Relaxed structures from a DFT study of CH2 adsorbed on Si-terminated IrSi(011) (axes b < a < c)

They can include metastable forms and reference structures, such as a clean host or a free molecule. Learned potentials proposed many of the starting structures, and made any amorphous part.

A slab (CH2Ir48Si48), relaxed in rev-vdW-DF2 with the first 48 atoms held:
99
Lattice="13.176 0 0 -5.5698 11.9409 0 0 0 22.5" pbc="T T F"
Si 6.923 2.416 6
Si -0.296 2.818 6
Si 2.237 5.401 6
Si 8.194 5.803 6
Si -2.449 8.386 6
Si 3.507 8.788 6
Si 6.04 11.371 6
Si -1.179 11.774 6
Ir 0.398 0.6 6.788
Ir 4.62 2.107 6.788
Ir 8.888 3.585 6.788
Ir -0.066 5.092 6.788
Ir 4.201 6.571 6.788
Ir 8.423 8.078 6.788
Ir -0.485 9.556 6.788
Ir 3.737 11.063 6.788
Ir 6.696 0.194 7.05
Ir 10.963 1.672 7.05
Ir 2.009 3.179 7.05
Ir 6.277 4.657 7.05
Ir -2.677 6.164 7.05
Ir 1.59 7.643 7.05
Ir 5.812 9.15 7.05
Ir -3.096 10.628 7.05
Si 2.703 0.961 7.837
Si 8.66 1.364 7.837
Si 11.193 3.947 7.837
Si 3.973 4.349 7.837
Si 6.506 6.932 7.837
Si -0.713 7.334 7.837
Si 1.82 9.917 7.837
Si 7.777 10.319 7.837
Si 12.434 0.724 8.916
Si 5.215 1.126 8.916
Si 7.747 3.709 8.916
Si 0.528 4.111 8.916
Si 3.061 6.694 8.916
Si 9.018 7.096 8.916
Si -1.625 9.68 8.916
Si 4.331 10.082 8.916
Ir 10.131 0.415 9.704
Ir 1.222 1.894 9.704
Ir 5.444 3.401 9.704
Ir 9.712 4.879 9.704
Ir 0.758 6.386 9.704
Ir 5.025 7.864 9.704
Ir -3.929 9.371 9.704
Ir 0.339 10.849 9.704
Ir -1.367 2.977 9.896
Ir 2.833 4.485 9.908
Ir 7.112 5.955 9.906
Ir -1.851 7.471 9.902
Ir 2.423 8.942 9.911
Ir 6.639 10.455 9.909
Ir -2.263 11.925 9.909
Ir 7.55 1.54 9.974
Si 3.501 2.265 10.733
Si 9.538 2.672 10.731
Si -1.174 5.255 10.736
Si 4.808 5.638 10.733
Si 7.316 8.236 10.729
Si 0.13 8.613 10.742
Si 2.637 11.219 10.732
Si -4.556 11.601 10.733
Si 0.087 2.105 11.874
Si 6.067 2.447 11.859
Si 8.602 5.068 11.878
Si 1.437 5.463 11.885
Si 3.894 8.087 11.881
Si -3.244 8.434 11.877
Si -0.803 11.065 11.884
Si 5.241 11.416 11.879
Ir 10.937 1.835 12.518
Ir 6.826 0.228 12.554
Ir 2.143 3.244 12.569
Ir 6.262 4.797 12.552
Ir -2.533 6.215 12.551
Ir 1.588 7.794 12.589
Ir 5.961 9.205 12.571
Ir -3.103 10.774 12.58
Ir 4.169 1.315 12.796
Ir 8.263 2.808 12.765
Ir -0.5 4.285 12.783
Ir 3.673 5.845 12.796
Ir 7.992 7.268 12.775
Ir -1.016 8.819 12.795
Ir 3.309 10.273 12.79
Ir 7.473 11.805 12.784
Si 9.097 0.611 13.416
Si 1.834 1.031 13.413
Si 4.383 3.604 13.416
Si -0.299 6.574 13.413
Si 5.659 6.995 13.397
Si 8.204 9.554 13.409
Si 0.961 9.983 13.413
Si 10.405 3.998 13.559
C 8.963 3.672 14.65
H 8.36 4.533 14.957
H 9.026 2.895 15.419

A slab (CH2Ir48Si48), relaxed in rev-vdW-DF2 with the first 48 atoms held:
99
Lattice="13.176 0 0 -5.5698 11.9409 0 0 0 22.5" pbc="T T F"
Si 6.923 2.416 6
Si -0.296 2.818 6
Si 2.237 5.401 6
Si 8.194 5.803 6
Si -2.449 8.386 6
Si 3.507 8.788 6
Si 6.04 11.371 6
Si -1.179 11.774 6
Ir 0.398 0.6 6.788
Ir 4.62 2.107 6.788
Ir 8.888 3.585 6.788
Ir -0.066 5.092 6.788
Ir 4.201 6.571 6.788
Ir 8.423 8.078 6.788
Ir -0.485 9.556 6.788
Ir 3.737 11.063 6.788
Ir 6.696 0.194 7.05
Ir 10.963 1.672 7.05
Ir 2.009 3.179 7.05
Ir 6.277 4.657 7.05
Ir -2.677 6.164 7.05
Ir 1.59 7.643 7.05
Ir 5.812 9.15 7.05
Ir -3.096 10.628 7.05
Si 2.703 0.961 7.837
Si 8.66 1.364 7.837
Si 11.193 3.947 7.837
Si 3.973 4.349 7.837
Si 6.506 6.932 7.837
Si -0.713 7.334 7.837
Si 1.82 9.917 7.837
Si 7.777 10.319 7.837
Si 12.434 0.724 8.916
Si 5.215 1.126 8.916
Si 7.747 3.709 8.916
Si 0.528 4.111 8.916
Si 3.061 6.694 8.916
Si 9.018 7.096 8.916
Si -1.625 9.68 8.916
Si 4.331 10.082 8.916
Ir 10.131 0.415 9.704
Ir 1.222 1.894 9.704
Ir 5.444 3.401 9.704
Ir 9.712 4.879 9.704
Ir 0.758 6.386 9.704
Ir 5.025 7.864 9.704
Ir -3.929 9.371 9.704
Ir 0.339 10.849 9.704
Ir -1.374 2.975 9.91
Ir 2.838 4.489 9.912
Ir 7.114 5.959 9.909
Ir -1.847 7.473 9.913
Ir 2.427 8.941 9.91
Ir 6.639 10.457 9.909
Ir -2.257 11.929 9.905
Ir 7.527 1.506 9.952
Si 3.516 2.269 10.738
Si 9.521 2.652 10.735
Si -1.171 5.256 10.749
Si 4.821 5.633 10.74
Si 7.319 8.237 10.739
Si 0.147 8.614 10.743
Si 2.611 11.232 10.736
Si -4.555 11.609 10.731
Si 0.11 2.139 11.881
Si 6.144 2.489 11.868
Si 8.603 5.121 11.883
Si 1.454 5.482 11.89
Si 3.903 8.092 11.879
Si -3.234 8.453 11.878
Si -0.741 11.058 11.88
Si 5.251 11.443 11.875
Ir 6.799 0.286 12.641
Ir 10.983 1.831 12.584
Ir 2.164 3.262 12.585
Ir 6.298 4.825 12.582
Ir -2.522 6.245 12.597
Ir 1.602 7.805 12.606
Ir 5.962 9.232 12.566
Ir -3.074 10.801 12.558
Ir 4.2 1.34 12.792
Ir 8.386 2.864 12.782
Ir -0.486 4.322 12.806
Ir 3.697 5.853 12.805
Ir 8.003 7.312 12.806
Ir -1 8.836 12.766
Ir 3.285 10.276 12.75
Ir 7.494 11.828 12.794
Si 9.104 0.608 13.398
Si 1.863 1.046 13.403
Si 4.417 3.617 13.41
Si 10.351 4.028 13.412
Si -0.272 6.606 13.428
Si 5.67 7.021 13.407
Si 8.22 9.596 13.404
Si 0.987 9.942 13.625
C 0.763 11.433 14.674
H -0.257 11.663 15.004
H 1.518 11.71 15.415
